Relaxed structures from a DFT study of N on O's site in SnO2 (P42/mnm)

They can include metastable forms and reference structures, such as a clean host or a free molecule. Learned potentials proposed many of the starting structures, and made any amorphous part.

A periodic cell (NO79Sn40, net moment 1 μB), relaxed in HSE06:
120
Lattice="9.5091 -4.7546 -6.3757 -4.7546 -9.5091 6.3757 -9.5091 4.7546 -6.3757" pbc="T T T"
O 0.906 -0.945 -11.149
O 1.465 -3.301 -9.562
O -1.461 -1.458 -9.564
O -3.306 1.458 -9.562
O -3.836 -5.67 -7.966
O -0.916 -3.825 -7.973
O 3.834 -3.831 -7.97
Sn -2.376 -2.376 -7.97
Sn 2.382 -2.374 -7.97
O -3.834 -0.922 -7.97
O 0.921 -0.925 -7.969
O -5.676 0.924 -7.968
N -3.314 -8.069 -6.376
O -1.433 -6.186 -6.376
O 3.299 -6.209 -6.376
Sn 4.753 -4.755 -6.376
Sn -4.761 -4.743 -6.376
Sn 0.009 -4.745 -6.376
O -3.301 -3.294 -6.376
O 1.462 -3.295 -6.376
O 6.207 -3.3 -6.376
O -6.21 -1.456 -6.376
O -1.456 -1.455 -6.376
Sn -4.755 -0.002 -6.376
Sn 0 -0.004 -6.376
O -8.053 1.455 -6.376
O -3.301 1.454 -6.376
O -5.7 -8.605 -4.773
O -0.912 -8.587 -4.785
O 3.829 -8.588 -4.781
Sn -7.135 -7.135 -4.781
Sn -2.356 -7.11 -4.764
Sn 2.378 -7.129 -4.781
Sn 7.118 -7.143 -4.775
O -3.837 -5.67 -4.786
O 0.928 -5.671 -4.778
O 5.672 -5.68 -4.781
O -5.685 -3.833 -4.781
O -0.916 -3.825 -4.779
O 3.834 -3.831 -4.782
Sn -7.135 -2.374 -4.782
Sn -2.376 -2.376 -4.782
Sn 2.382 -2.373 -4.782
O -8.587 -0.917 -4.783
O -3.834 -0.922 -4.782
O 0.921 -0.925 -4.782
O -5.676 0.924 -4.784
Sn -7.131 2.378 -4.782
O -1.453 -10.962 -3.189
Sn -4.753 -9.509 -3.188
Sn 0.004 -9.51 -3.188
Sn 4.748 -9.512 -3.188
O -3.296 -8.051 -3.175
O 1.455 -8.051 -3.188
O 6.204 -8.058 -3.182
O -6.211 -6.215 -3.188
O -1.45 -6.202 -3.177
O 3.299 -6.209 -3.186
Sn -9.506 -4.755 -3.188
Sn -4.761 -4.757 -3.189
Sn 4.753 -4.754 -3.187
Sn 0.007 -4.746 -3.187
O -8.054 -3.297 -3.188
O -3.306 -3.304 -3.194
O 1.465 -3.301 -3.19
O -6.21 -1.454 -3.19
O -1.461 -1.458 -3.188
O -10.959 -1.448 -3.199
Sn -9.502 0.009 -3.189
Sn -4.756 0.001 -3.189
O -3.306 1.458 -3.19
Sn 2.374 -11.89 -1.595
O 0.925 -10.429 -1.593
O -5.678 -8.592 -1.593
O -0.918 -8.586 -1.594
O 3.824 -8.587 -1.595
Sn -7.132 -7.137 -1.594
Sn -2.38 -7.134 -1.589
Sn 2.374 -7.128 -1.594
O -8.583 -5.679 -1.595
O -3.835 -5.675 -1.594
O 0.922 -5.672 -1.593
O -10.421 -3.833 -1.591
O -5.68 -3.834 -1.595
O -0.923 -3.831 -1.594
Sn -11.865 -2.356 -1.612
Sn -7.131 -2.374 -1.595
Sn -2.391 -2.388 -1.601
Sn 2.378 -2.377 -1.594
O -8.581 -0.916 -1.598
O -3.837 -0.925 -1.595
O 0.906 -0.945 -1.602
O -1.452 -10.961 0
O 3.31 -10.977 0
Sn 0.002 -9.506 0
O -3.301 -8.057 0
O 1.454 -8.05 0
O -10.973 -6.196 0
O -6.211 -6.214 0
O -1.457 -6.21 0
Sn -9.495 -4.757 0
Sn -4.76 -4.758 0
Sn -0.002 -4.752 0
O -8.049 -3.297 0
O -3.307 -3.305 0
O -1.478 -1.475 0
Sn -0.043 -0.043 0
O 0.925 -10.429 1.592
O -5.678 -8.592 1.592
O -0.919 -8.586 1.594
Sn -7.132 -7.137 1.594
Sn -2.38 -7.134 1.589
O -8.583 -5.679 1.595
O -3.835 -5.675 1.594
O -0.923 -3.831 1.594
O -1.453 -10.962 3.189
Sn -4.753 -9.509 3.187
O -3.296 -8.051 3.174
O -6.211 -6.215 3.188
O -5.7 -8.605 4.773

A periodic cell (NO79Sn40, charge -1), relaxed in HSE06:
120
Lattice="9.5091 -4.7546 -6.3757 -4.7546 -9.5091 6.3757 -9.5091 4.7546 -6.3757" pbc="T T T"
O 0.923 -0.927 -11.159
O 1.465 -3.303 -9.564
O -1.449 -1.458 -9.559
O -3.306 1.45 -9.555
O -3.836 -5.675 -7.97
O -0.905 -3.841 -7.971
O 3.843 -3.823 -7.971
Sn -2.37 -2.39 -7.97
Sn 2.381 -2.38 -7.97
O -3.831 -0.934 -7.97
O 0.923 -0.927 -7.97
O -5.677 0.919 -7.97
O -3.308 -8.046 -6.374
O -1.46 -6.208 -6.375
Sn -4.757 -4.756 -6.369
Sn 0.021 -4.773 -6.38
Sn 4.746 -4.761 -6.373
O -3.289 -3.305 -6.378
O 1.465 -3.303 -6.377
O 6.207 -3.306 -6.379
O -1.449 -1.458 -6.381
O -6.213 -1.449 -6.383
Sn -4.75 -0.004 -6.379
O -3.306 1.45 -6.385
O -8.051 1.461 -6.379
O 3.266 -6.162 -6.346
O -5.683 -8.604 -4.787
O -0.943 -8.593 -4.778
O 3.823 -8.579 -4.756
Sn -7.14 -7.144 -4.783
Sn -2.39 -7.119 -4.778
Sn 2.374 -7.13 -4.778
Sn 7.148 -7.132 -4.781
O -3.846 -5.666 -4.765
O 0.924 -5.67 -4.769
O 5.683 -5.676 -4.78
O -5.686 -3.824 -4.809
O -0.901 -3.829 -4.796
O 3.844 -3.819 -4.774
Sn -7.135 -2.375 -4.787
Sn -2.362 -2.378 -4.784
Sn 2.381 -2.377 -4.781
O -8.586 -0.915 -4.796
O -3.826 -0.922 -4.785
O 0.923 -0.927 -4.782
O -5.665 0.935 -4.791
Sn -7.128 2.378 -4.784
O -1.456 -10.964 -3.188
Sn -4.753 -9.507 -3.188
Sn -0.005 -9.504 -3.19
Sn 4.752 -9.51 -3.196
O -3.291 -8.069 -3.193
O 6.22 -8.059 -3.187
O 1.446 -8.049 -3.181
O -6.204 -6.258 -3.212
O -1.44 -6.219 -3.194
O 3.296 -6.203 -3.182
Sn 4.759 -4.758 -3.186
Sn -9.51 -4.743 -3.192
Sn -4.787 -4.723 -3.156
Sn -0.003 -4.75 -3.188
O -8.104 -3.265 -3.22
O -3.248 -3.31 -3.213
O 1.458 -3.294 -3.186
O -10.969 -1.453 -3.19
O -1.447 -1.452 -3.181
O -6.243 -1.408 -3.22
Sn -9.488 -0.019 -3.185
Sn -4.763 -0.006 -3.193
Sn 0 -0.002 -3.187
O -3.302 1.449 -3.186
Sn 2.374 -11.887 -1.595
O 0.916 -10.432 -1.595
O -5.677 -8.596 -1.595
O -0.929 -8.591 -1.595
O 3.832 -8.59 -1.595
Sn -7.121 -7.115 -1.595
Sn -2.379 -7.13 -1.595
Sn 2.377 -7.131 -1.595
O -8.593 -5.669 -1.595
O -3.801 -5.71 -1.595
O 0.924 -5.67 -1.595
O -10.447 -3.837 -1.595
N -5.678 -3.831 -1.595
O -0.914 -3.828 -1.595
Sn -11.89 -2.375 -1.595
Sn -7.09 -2.421 -1.595
Sn -2.395 -2.389 -1.595
Sn 2.385 -2.375 -1.595
O -8.57 -0.943 -1.595
O -3.838 -0.922 -1.595
O 0.935 -0.913 -1.595
O -1.456 -10.965 -0.002
O 3.296 -10.972 -0.002
Sn -4.753 -9.507 -0.001
Sn -0.005 -9.504 0.001
O -3.291 -8.07 0.004
O 1.446 -8.049 -0.008
O -6.204 -6.258 0.023
O -10.962 -6.206 -0.001
O -1.44 -6.219 0.004
Sn -9.51 -4.743 0.003
Sn -4.787 -4.723 -0.033
Sn -0.003 -4.75 -0.001
O -8.104 -3.265 0.031
O -3.248 -3.31 0.023
O -1.447 -1.452 -0.009
Sn 0 -0.003 -0.002
O 0.915 -10.434 1.589
O -5.683 -8.604 1.597
O -0.943 -8.593 1.589
Sn -7.14 -7.144 1.593
Sn -2.39 -7.119 1.588
O -8.594 -5.679 1.597
O -3.846 -5.666 1.576
O -0.901 -3.829 1.606
O -1.453 -10.96 3.187
O -3.308 -8.046 3.185
O -6.213 -6.218 3.189
O -5.674 -8.585 4.781

A periodic cell (NO79Sn40, net moment 1 μB), relaxed in DD-r2SCAN (24.3% exact exchange):
120
Lattice="9.4416 -4.7208 -6.343 -4.7208 -9.4416 6.343 -9.4416 4.7208 -6.343" pbc="T T T"
O 0.9 -0.943 -11.092
O 1.454 -3.28 -9.512
O -1.448 -1.446 -9.515
Sn 0.002 0 -9.514
O -3.285 1.446 -9.512
O -3.806 -5.631 -7.925
O -0.911 -3.797 -7.932
O 3.806 -3.802 -7.928
Sn -2.359 -2.359 -7.928
Sn 2.366 -2.356 -7.929
O -3.804 -0.917 -7.929
O 0.917 -0.92 -7.928
O -5.637 0.919 -7.926
N -3.292 -8.015 -6.343
O 3.278 -6.163 -6.343
O -1.42 -6.14 -6.343
Sn -4.726 -4.71 -6.343
Sn 0.011 -4.71 -6.343
Sn 4.72 -4.722 -6.343
O -3.279 -3.273 -6.343
O 1.451 -3.273 -6.343
O 6.161 -3.278 -6.343
O -6.163 -1.444 -6.343
O -1.443 -1.444 -6.343
Sn -4.72 -0.002 -6.343
Sn 0.001 -0.004 -6.343
O -7.996 1.442 -6.343
O -3.278 1.442 -6.343
O -0.906 -8.524 -4.76
O 3.801 -8.526 -4.756
Sn -7.084 -7.085 -4.756
Sn 2.362 -7.078 -4.756
O -3.806 -5.631 -4.761
O 0.924 -5.633 -4.754
O 5.634 -5.641 -4.756
O -5.646 -3.804 -4.756
O -0.911 -3.797 -4.754
O 3.806 -3.802 -4.757
Sn -7.084 -2.357 -4.757
Sn -2.359 -2.359 -4.757
Sn 2.366 -2.356 -4.757
O -8.523 -0.913 -4.759
O -3.804 -0.917 -4.757
O 0.917 -0.92 -4.757
O -5.637 0.919 -4.76
Sn -7.08 2.36 -4.757
O -5.663 -8.544 -4.748
Sn -2.338 -7.059 -4.739
Sn 7.068 -7.092 -4.75
O -1.441 -10.882 -3.173
Sn 0.004 -9.442 -3.171
Sn 4.715 -9.445 -3.171
O -3.274 -7.996 -3.159
O 1.444 -7.996 -3.171
O 6.158 -8.003 -3.165
O -6.164 -6.17 -3.172
O -1.436 -6.156 -3.16
O 3.278 -6.163 -3.17
Sn -9.437 -4.721 -3.172
Sn -4.727 -4.724 -3.172
Sn 0.008 -4.713 -3.171
Sn 4.72 -4.72 -3.17
O -7.998 -3.275 -3.171
O -3.283 -3.283 -3.178
O 1.454 -3.28 -3.173
O -10.878 -1.435 -3.183
O -6.163 -1.442 -3.173
O -1.448 -1.446 -3.171
Sn -9.434 0.008 -3.172
Sn -4.722 0.001 -3.172
Sn 0.002 0 -3.171
O -3.285 1.446 -3.173
Sn 2.358 -11.806 -1.586
O 0.921 -10.357 -1.584
O -5.639 -8.529 -1.584
O -0.913 -8.523 -1.586
O 3.796 -8.525 -1.586
Sn -7.08 -7.087 -1.586
Sn -2.363 -7.084 -1.581
Sn 2.358 -7.078 -1.585
O -8.519 -5.641 -1.586
O -3.805 -5.638 -1.586
O 0.918 -5.634 -1.584
O -10.347 -3.803 -1.583
O -5.641 -3.805 -1.587
O -0.918 -3.802 -1.586
Sn -7.08 -2.358 -1.587
Sn -2.374 -2.372 -1.593
Sn 2.362 -2.361 -1.586
Sn -11.779 -2.338 -1.603
O -8.518 -0.912 -1.589
O -3.808 -0.921 -1.587
O 0.9 -0.942 -1.594
O -1.439 -10.881 0
O 3.29 -10.898 0
Sn 0.002 -9.439 0
O -3.279 -8.002 0
O 1.443 -7.995 0
O -6.165 -6.168 0
O -1.444 -6.164 0
O -10.893 -6.149 0
Sn -9.427 -4.724 0
Sn -4.726 -4.724 0
Sn -0.002 -4.719 0
O -7.992 -3.276 0
O -3.285 -3.284 0
O -1.467 -1.464 0
Sn -0.044 -0.044 0
O 0.921 -10.357 1.585
O -5.639 -8.529 1.585
O -0.913 -8.523 1.586
Sn -7.08 -7.087 1.586
Sn -2.363 -7.084 1.581
O -8.519 -5.641 1.587
O -3.805 -5.638 1.586
O -0.918 -3.802 1.586
O -1.441 -10.882 3.173
O -3.274 -7.996 3.159
O -6.164 -6.17 3.172
O -5.663 -8.544 4.749

A periodic cell (NO79Sn40, charge -1), relaxed in DD-r2SCAN (24.3% exact exchange):
120
Lattice="9.4416 -4.7208 -6.343 -4.7208 -9.4416 6.343 -9.4416 4.7208 -6.343" pbc="T T T"
O 0.917 -0.921 -11.1
O 1.452 -3.281 -9.514
O -1.438 -1.445 -9.509
O -3.284 1.439 -9.505
O -3.808 -5.636 -7.929
O -0.902 -3.811 -7.929
O 3.813 -3.792 -7.929
Sn -2.355 -2.372 -7.929
Sn 2.362 -2.362 -7.929
O -3.803 -0.928 -7.929
O 0.917 -0.922 -7.929
O -5.64 0.916 -7.929
O -3.284 1.439 -6.352
O -3.288 -7.99 -6.341
O -1.449 -6.162 -6.342
O 3.241 -6.113 -6.311
Sn -4.724 -4.721 -6.335
Sn 0.019 -4.739 -6.346
Sn 4.712 -4.726 -6.339
O -3.269 -3.282 -6.345
O 1.452 -3.281 -6.343
O 6.16 -3.283 -6.345
O -6.168 -1.436 -6.349
O -1.438 -1.445 -6.348
Sn -4.717 -0.003 -6.346
O -7.997 1.449 -6.345
O -5.646 -8.541 -4.762
O -0.94 -8.53 -4.753
Sn -7.09 -7.092 -4.757
Sn -2.374 -7.068 -4.752
Sn 2.356 -7.078 -4.753
Sn 7.095 -7.081 -4.755
O 5.644 -5.637 -4.754
O -5.649 -3.794 -4.783
O -0.897 -3.798 -4.77
Sn -7.086 -2.357 -4.761
Sn -2.346 -2.36 -4.759
Sn 2.363 -2.359 -4.756
O -8.525 -0.909 -4.772
O -3.798 -0.917 -4.76
O 0.917 -0.922 -4.757
O -5.627 0.932 -4.766
Sn -7.079 2.361 -4.758
O 3.793 -8.515 -4.731
O -3.818 -5.627 -4.74
O 0.917 -5.63 -4.742
O 3.815 -3.789 -4.749
O -1.445 -10.884 -3.171
Sn -4.721 -9.439 -3.171
Sn -0.006 -9.436 -3.173
Sn 4.718 -9.442 -3.179
O -3.271 -8.014 -3.176
O 1.432 -7.992 -3.164
O 6.172 -8.003 -3.169
O -6.157 -6.212 -3.196
O -1.429 -6.173 -3.176
O 3.274 -6.156 -3.165
Sn -9.444 -4.708 -3.175
Sn -0.005 -4.715 -3.171
Sn 4.724 -4.723 -3.168
O -3.228 -3.29 -3.196
O 1.445 -3.272 -3.169
O -8.053 -3.24 -3.203
O -10.89 -1.441 -3.173
O -6.2 -1.392 -3.203
O -1.437 -1.44 -3.163
Sn -9.422 -0.018 -3.168
Sn -4.73 -0.005 -3.175
Sn -0.001 -0.002 -3.17
O -3.282 1.437 -3.169
Sn -4.754 -4.689 -3.139
Sn 2.356 -11.802 -1.586
O 0.911 -10.359 -1.586
O -5.64 -8.532 -1.586
O -0.924 -8.528 -1.586
O 3.802 -8.526 -1.586
Sn -7.07 -7.062 -1.586
Sn -2.362 -7.08 -1.586
Sn 2.359 -7.079 -1.586
O -3.774 -5.671 -1.585
O -8.53 -5.629 -1.586
O 0.918 -5.631 -1.586
O -10.377 -3.808 -1.586
N -5.642 -3.8 -1.586
O -0.911 -3.798 -1.586
Sn -11.807 -2.358 -1.586
Sn -7.044 -2.399 -1.586
Sn -2.38 -2.373 -1.586
Sn 2.367 -2.357 -1.586
O -8.509 -0.936 -1.586
O -3.81 -0.917 -1.586
O 0.929 -0.908 -1.586
O -1.445 -10.884 -0.001
O 3.273 -10.892 -0.002
Sn -4.721 -9.439 0
Sn -0.006 -9.436 0.002
O -3.271 -8.014 0.005
O 1.433 -7.992 -0.007
O -10.884 -6.159 0
O -6.157 -6.212 0.025
O -1.429 -6.173 0.005
Sn -9.444 -4.708 0.004
Sn -4.754 -4.689 -0.032
Sn -0.005 -4.715 0
O -3.228 -3.29 0.025
O -8.053 -3.24 0.032
O -1.437 -1.44 -0.008
Sn -0.001 -0.002 -0.002
O 0.91 -10.361 1.582
O -5.646 -8.541 1.59
O -0.94 -8.53 1.582
Sn -7.09 -7.092 1.586
Sn -2.374 -7.068 1.581
O -8.532 -5.64 1.59
O -3.818 -5.627 1.569
O -0.897 -3.798 1.599
O -1.442 -10.88 3.172
O -3.288 -7.99 3.17
O -6.168 -6.171 3.173
O -5.637 -8.522 4.757

A periodic cell (NO79Sn40, net moment 1 μB), relaxed in r2SCAN:
120
Lattice="9.5192 -4.7596 -6.4013 -4.7596 -9.5192 6.4013 -9.5192 4.7596 -6.4013" pbc="T T T"
O 0.908 -0.948 -11.193
O 1.467 -3.306 -9.6
O -1.461 -1.458 -9.602
O -3.31 1.459 -9.6
O -3.839 -5.676 -7.998
O -0.917 -3.828 -8.005
O 3.838 -3.834 -8.001
Sn -2.378 -2.378 -8.001
Sn 2.385 -2.376 -8.002
O -3.836 -0.924 -8.002
O 0.924 -0.927 -8.001
O -5.682 0.925 -7.999
N -3.318 -8.079 -6.401
O -1.433 -6.192 -6.401
O 3.304 -6.215 -6.401
Sn 4.759 -4.761 -6.401
Sn -4.766 -4.748 -6.401
Sn 0.01 -4.75 -6.401
O -3.305 -3.299 -6.401
O 1.464 -3.299 -6.401
O 6.213 -3.305 -6.401
O -6.215 -1.457 -6.401
O -1.456 -1.456 -6.401
Sn -4.759 -0.002 -6.401
Sn 0.001 -0.004 -6.401
O -8.062 1.456 -6.401
O -3.305 1.454 -6.401
O -5.707 -8.613 -4.792
O -0.913 -8.596 -4.804
O 3.833 -8.596 -4.8
Sn 7.127 -7.15 -4.794
Sn -7.142 -7.143 -4.8
Sn -2.359 -7.119 -4.784
Sn 2.381 -7.136 -4.8
O -3.839 -5.677 -4.805
O 0.931 -5.678 -4.797
O 5.679 -5.687 -4.8
O -5.692 -3.836 -4.8
O -0.917 -3.828 -4.798
O 3.838 -3.834 -4.801
Sn -7.142 -2.376 -4.801
Sn -2.378 -2.378 -4.801
Sn 2.385 -2.376 -4.8
O -8.595 -0.92 -4.802
O -3.836 -0.924 -4.801
O 0.924 -0.927 -4.801
O -5.682 0.925 -4.803
Sn -7.138 2.379 -4.801
O -1.453 -10.973 -3.202
Sn -4.757 -9.519 -3.2
Sn 0.004 -9.52 -3.2
Sn 4.753 -9.522 -3.2
O -3.3 -8.061 -3.187
O 1.456 -8.061 -3.201
O 6.21 -8.068 -3.194
O -6.216 -6.221 -3.201
O -1.45 -6.208 -3.19
O 3.304 -6.215 -3.199
Sn -9.515 -4.76 -3.201
Sn -4.766 -4.763 -3.201
Sn 0.007 -4.752 -3.2
Sn 4.759 -4.759 -3.2
O -8.063 -3.301 -3.2
O -3.309 -3.309 -3.207
O 1.467 -3.306 -3.202
O -6.215 -1.455 -3.202
O -1.461 -1.458 -3.2
O -10.969 -1.449 -3.211
Sn -9.512 0.008 -3.201
Sn -4.761 0.001 -3.201
O -3.31 1.459 -3.202
Sn 2.377 -11.903 -1.601
O 0.928 -10.441 -1.598
O -5.685 -8.6 -1.599
O -0.92 -8.594 -1.601
O 3.828 -8.596 -1.601
Sn -7.138 -7.145 -1.6
Sn -2.382 -7.142 -1.596
Sn 2.377 -7.136 -1.6
O -8.59 -5.686 -1.601
O -3.837 -5.683 -1.6
O 0.924 -5.679 -1.599
O -10.432 -3.836 -1.597
O -5.686 -3.837 -1.601
O -0.925 -3.834 -1.601
Sn -11.878 -2.359 -1.617
Sn -7.138 -2.377 -1.601
Sn -2.392 -2.391 -1.607
Sn 2.381 -2.38 -1.6
O -8.589 -0.918 -1.604
O -3.84 -0.927 -1.601
O 0.908 -0.948 -1.609
O -1.452 -10.972 0
O 3.316 -10.988 0
Sn 0.002 -9.516 0
O -3.305 -8.066 0
O 1.455 -8.06 0
O -10.984 -6.201 0
O -6.216 -6.219 0
O -1.457 -6.215 0
Sn -9.504 -4.763 0
Sn -4.764 -4.763 0
Sn -0.002 -4.757 0
O -8.057 -3.302 0
O -3.31 -3.309 0
O -1.478 -1.476 0
Sn -0.041 -0.042 0
O 0.928 -10.441 1.599
O -5.685 -8.6 1.599
O -0.92 -8.594 1.601
Sn -7.138 -7.145 1.601
Sn -2.382 -7.142 1.596
O -8.59 -5.686 1.602
O -3.837 -5.683 1.601
O -0.925 -3.834 1.601
O -1.453 -10.973 3.202
Sn -4.757 -9.519 3.2
O -3.3 -8.061 3.188
O -6.216 -6.221 3.201
O -5.707 -8.614 4.792

A periodic cell (NO79Sn40, charge -1), relaxed in r2SCAN:
120
Lattice="9.5192 -4.7596 -6.4013 -4.7596 -9.5192 6.4013 -9.5192 4.7596 -6.4013" pbc="T T T"
O 0.923 -0.928 -11.202
O 1.465 -3.307 -9.602
O -1.451 -1.458 -9.597
O -3.311 1.451 -9.592
O -3.84 -5.682 -8.001
O -0.908 -3.844 -8.002
O 3.845 -3.825 -8.002
Sn -2.374 -2.392 -8.001
Sn 2.382 -2.382 -8.001
O -3.836 -0.936 -8.001
O 0.924 -0.929 -8.001
O -5.685 0.922 -8.002
O -3.314 -8.054 -6.399
O -1.462 -6.213 -6.4
O 3.266 -6.164 -6.37
Sn -4.763 -4.76 -6.394
Sn 0.02 -4.777 -6.404
Sn 4.75 -4.765 -6.397
O -3.295 -3.309 -6.403
O 1.465 -3.307 -6.401
O 6.211 -3.31 -6.404
O -1.451 -1.458 -6.406
O -6.22 -1.448 -6.408
Sn -4.756 -0.003 -6.404
O -8.062 1.462 -6.404
O -3.311 1.451 -6.411
O -5.691 -8.612 -4.805
O -0.947 -8.602 -4.797
O 3.825 -8.586 -4.776
Sn -7.148 -7.151 -4.801
Sn -2.394 -7.126 -4.796
Sn 2.375 -7.136 -4.796
Sn 7.154 -7.139 -4.799
O -3.85 -5.672 -4.783
O 0.924 -5.676 -4.786
O 5.689 -5.683 -4.798
O -5.694 -3.827 -4.826
O -0.904 -3.83 -4.814
O 3.848 -3.821 -4.793
Sn -7.144 -2.376 -4.805
Sn -2.365 -2.379 -4.802
Sn 2.382 -2.379 -4.799
O -8.595 -0.916 -4.815
O -3.83 -0.923 -4.803
O 0.923 -0.928 -4.8
O -5.672 0.939 -4.809
Sn -7.137 2.381 -4.802
O -1.458 -10.974 -3.2
Sn -4.759 -9.517 -3.2
Sn -0.006 -9.514 -3.202
Sn 4.756 -9.519 -3.208
O -3.296 -8.079 -3.205
O 1.445 -8.057 -3.193
O 6.224 -8.068 -3.199
O -6.208 -6.263 -3.225
O -1.441 -6.225 -3.205
O 3.299 -6.208 -3.194
Sn -0.005 -4.753 -3.2
Sn 4.763 -4.762 -3.198
Sn -9.521 -4.747 -3.204
Sn -4.793 -4.728 -3.168
O -8.117 -3.266 -3.232
O -3.253 -3.317 -3.225
O 1.457 -3.298 -3.198
O -10.981 -1.453 -3.202
O -1.45 -1.452 -3.192
O -6.253 -1.405 -3.232
Sn -9.5 -0.018 -3.197
Sn -4.769 -0.005 -3.204
Sn -0.001 -0.002 -3.199
O -3.308 1.45 -3.198
Sn 2.376 -11.899 -1.6
O 0.917 -10.443 -1.6
O -5.686 -8.603 -1.6
O -0.932 -8.599 -1.6
O 3.834 -8.597 -1.6
Sn -7.129 -7.121 -1.6
Sn -2.382 -7.137 -1.6
Sn 2.378 -7.137 -1.6
O -8.601 -5.675 -1.6
O -3.806 -5.716 -1.6
O 0.925 -5.676 -1.6
O -10.461 -3.84 -1.6
N -5.686 -3.832 -1.6
O -0.917 -3.83 -1.6
Sn -11.904 -2.377 -1.6
Sn -7.101 -2.42 -1.6
Sn -2.399 -2.392 -1.6
Sn 2.386 -2.376 -1.6
O -8.58 -0.943 -1.6
O -3.843 -0.924 -1.6
O 0.936 -0.914 -1.6
O -1.458 -10.974 -0.001
O 3.299 -10.982 -0.001
Sn -4.759 -9.517 0
Sn -0.006 -9.514 0.002
O -3.296 -8.079 0.005
O 1.445 -8.057 -0.007
O -6.208 -6.263 0.025
O -10.974 -6.21 0
O -1.441 -6.225 0.005
Sn -0.005 -4.753 0
Sn -9.521 -4.747 0.004
Sn -4.793 -4.728 -0.032
O -8.117 -3.266 0.032
O -3.253 -3.317 0.025
O -1.45 -1.452 -0.009
Sn -0.001 -0.002 -0.002
O 0.917 -10.445 1.597
O -5.691 -8.612 1.605
O -0.947 -8.602 1.596
Sn -7.148 -7.151 1.601
Sn -2.394 -7.126 1.596
O -8.603 -5.685 1.604
O -3.85 -5.672 1.583
O -0.904 -3.83 1.614
O -1.455 -10.97 3.201
O -3.314 -8.054 3.199
O -6.22 -6.222 3.202
O -5.682 -8.592 4.801
